Relaxed structures: Im-3m Li(100) on Pm-3m TmAu(100)

1 cell of Li(100) on 1 of TmAu(100), with [010] along [010]; the film is strained by +1.0% and +1.0% in the plane and −1.5% along its normal. The learned potential PET-MAD placed the film on the substrate, for up to three pairs of terminations. DFT then relaxed up to 6 Å on each side of the interface, with the rest of the substrate held and the rest of the film rigid, and the same atoms of each slab alone.

The interface (4 Au, 7 Li and 4 Tm atoms), relaxed in r2SCAN+rVV10:
15
Lattice="3.5095 0 0 0 3.5095 0 0 0 38.4" pbc="T T F"
Tm 0 0.005 7.313
Au 1.752 1.76 8.967
Tm 0.001 0.002 10.885
Au 1.755 1.755 12.706
Tm 0 0 14.461
Au 1.756 1.754 16.224
Tm 0.003 3.508 18.018
Au 1.758 1.752 19.649
Li 0.006 3.505 20.979
Li 1.763 1.748 22.41
Li 0.01 3.5 24.261
Li 1.766 1.744 25.941
Li 0.011 3.503 27.601
Li 1.768 1.756 29.242
Li 0.013 0.003 31.062

The slab of Pm-3m TmAu(100) alone (4 Au and 4 Tm atoms), relaxed in r2SCAN+rVV10:
8
Lattice="3.5095 0 0 0 3.5095 0 0 0 25.6" pbc="T T F"
Tm 0 0.005 6.596
Au 1.752 1.76 8.249
Tm 0.001 0.002 10.167
Au 1.755 1.755 11.988
Tm 0 0 13.743
Au 1.755 1.755 15.467
Tm 3.509 3.509 17.34
Au 1.754 1.754 18.834

The strained slab of Im-3m Li(100) alone (7 Li atoms), relaxed in r2SCAN+rVV10:
7
Lattice="3.5095 0 0 0 3.5095 0 0 0 24" pbc="T T F"
Li 0.018 3.5 6.774
Li 1.773 1.743 8.628
Li 0.018 3.494 10.366
Li 1.772 1.736 12.002
Li 0.017 3.495 13.662
Li 1.774 1.748 15.303
Li 0.019 3.505 17.123

The interface (4 Au, 7 Li and 4 Tm atoms), relaxed in r2SCAN+rVV10:
15
Lattice="3.5095 0 0 0 3.5095 0 0 0 38.4" pbc="T T F"
Au 1.746 1.756 6.938
Tm 3.503 3.507 8.549
Au 1.753 1.758 10.401
Tm 0 0 12.198
Au 1.755 1.755 13.953
Tm 0.004 3.505 15.736
Au 1.763 1.745 17.619
Tm 0.009 3.498 19.222
Li 1.768 1.737 21.403
Li 0.019 3.483 22.86
Li 1.78 1.72 24.641
Li 0.027 3.472 26.332
Li 1.781 1.722 27.992
Li 0.028 3.484 29.633
Li 1.783 1.731 31.453

The slab of Pm-3m TmAu(100) alone (4 Au and 4 Tm atoms), relaxed in r2SCAN+rVV10:
8
Lattice="3.5095 0 0 0 3.5095 0 0 0 25.6" pbc="T T F"
Au 1.746 1.756 6.592
Tm 3.503 3.507 8.203
Au 1.753 1.758 10.055
Tm 0 0 11.852
Au 1.755 1.755 13.607
Tm 3.509 3.509 15.368
Au 1.753 1.755 17.302
Tm 3.508 0 18.797
